Relaxed crystal structures

TlNd(CN)4 (P4/nbm), relaxed in r2SCAN:
{"group": "P4/nbm", "origin": 2, "cell": {"a": 6.152, "c": 9.258}, "sites": [["Nd", "2a", 0.25, 0.25, 0], ["Tl", "2b", 0.25, 0.25, 0.5], ["N", "8m", 0.0621, 0.9379, 0.1439], ["C", "8m", 0.0632, 0.9368, 0.2707]]}

TlCu2(CN)3 (Cm), relaxed in r2SCAN:
{"group": "Cm", "cell": {"a": 5.734, "b": 5.504, "c": 10.145, "beta": 100.5}, "sites": [["Tl", "2a", 0.02, 0, 0], ["N", "2a", 0.6297, 0, 0.1541], ["C", "2a", 0.5147, 0, 0.2378], ["Cu", "2a", 0.3178, 0, 0.3628], ["C", "2a", 0.0904, 0, 0.4691], ["N", "2a", 0.9423, 0, 0.5338], ["Cu", "2a", 0.7221, 0, 0.6418], ["C", "2a", 0.5266, 0, 0.7644], ["N", "2a", 0.4107, 0, 0.8479]]}

TlAu2(CN)3 (Cm), relaxed in r2SCAN:
{"group": "Cm", "cell": {"a": 6.734, "b": 6.161, "c": 8.673, "beta": 99.04}, "sites": [["Tl", "2a", 0.01, 0, 0], ["N", "2a", 0.6607, 0, 0.1574], ["C", "2a", 0.5293, 0, 0.2298], ["Au", "2a", 0.3035, 0, 0.3498], ["C", "2a", 0.0755, 0, 0.467], ["N", "2a", 0.9409, 0, 0.5352], ["Au", "2a", 0.7105, 0, 0.6537], ["C", "2a", 0.4891, 0, 0.7705], ["N", "2a", 0.3571, 0, 0.8423]]}

TlAg2(CN)3 (Cm), relaxed in r2SCAN:
{"group": "Cm", "cell": {"a": 5.138, "b": 5.144, "c": 13.689, "beta": 90.62}, "sites": [["Tl", "2a", 0, 0, 0], ["Ag", "2a", 0.243, 0, 0.6708], ["Ag", "2a", 0.7425, 0, 0.3344], ["C", "2a", 0.4282, 0, 0.8011], ["C", "2a", 0.5707, 0, 0.1996], ["C", "2a", 0.931, 0, 0.4663], ["N", "2a", 0.0368, 0, 0.5414], ["N", "2a", 0.4928, 0, 0.1193], ["N", "2a", 0.5134, 0, 0.8803]]}

TlAg(CN)2 (P4/mmm), relaxed in r2SCAN:
{"group": "P4/mmm", "cell": {"a": 3.604, "c": 9.658}, "sites": [["Tl", "1a", 0, 0, 0], ["Ag", "1d", 0.5, 0.5, 0.5], ["C", "2h", 0.5, 0.5, 0.2895], ["N", "2h", 0.5, 0.5, 0.169]]}

TlAu2(CN)3 (R3m), relaxed in r2SCAN:
{"group": "R3m", "cell": {"a": 3.802, "c": 45.031}, "sites": [["Tl", "3a", 0, 0, 0], ["Au", "3a", 0, 0, 0.4425], ["Au", "3a", 0, 0, 0.556], ["C", "3a", 0, 0, 0.3998], ["C", "3a", 0, 0, 0.5123], ["C", "3a", 0, 0, 0.5996], ["N", "3a", 0, 0, 0.3739], ["N", "3a", 0, 0, 0.4866], ["N", "3a", 0, 0, 0.6255]]}

TlCu(CN)2 (P4/mmm), relaxed in HSE06:
{"group": "P4/mmm", "cell": {"a": 3.778, "c": 9.285}, "sites": [["Tl", "1a", 0, 0, 0], ["Cu", "1d", 0.5, 0.5, 0.5], ["C", "2h", 0.5, 0.5, 0.2998], ["N", "2h", 0.5, 0.5, 0.1748]]}

TlCu(CN)2 (P21/c), relaxed in r2SCAN:
{"group": "P2_1/c", "cell": {"a": 8.707, "b": 8.066, "c": 6.586, "beta": 107.58}, "sites": [["Tl", "4e", 0.207, 0.5806, 0.021], ["Cu", "4e", 0.3429, 0.1482, 0.1081], ["C", "4e", 0.1291, 0.325, 0.437], ["N", "4e", 0.9947, 0.2979, 0.3416], ["C", "4e", 0.5075, 0.8152, 0.2687], ["N", "4e", 0.4235, 0.9281, 0.2]]}

TlCu(CN)2 (Immm), relaxed in r2SCAN:
{"group": "Immm", "cell": {"a": 4.396, "b": 5.852, "c": 9.579}, "sites": [["Tl", "2a", 0, 0, 0], ["Cu", "2d", 0.5, 0, 0.5], ["C", "4j", 0.5, 0, 0.308], ["N", "4j", 0.5, 0, 0.1865]]}

TlCu(CN)2 (P21/c), relaxed in HSE06:
{"group": "P2_1/c", "cell": {"a": 9.95, "b": 8.2, "c": 7.602, "beta": 121.01}, "sites": [["Tl", "4e", 0.1991, 0.591, -0.083], ["Cu", "4e", 0.3392, 0.175, 0.1651], ["C", "4e", 0.1213, 0.2821, 0.5414], ["N", "4e", 0.9889, 0.2471, 0.4565], ["C", "4e", 0.5036, 0.8399, 0.2537], ["N", "4e", 0.4218, 0.9523, 0.214]]}
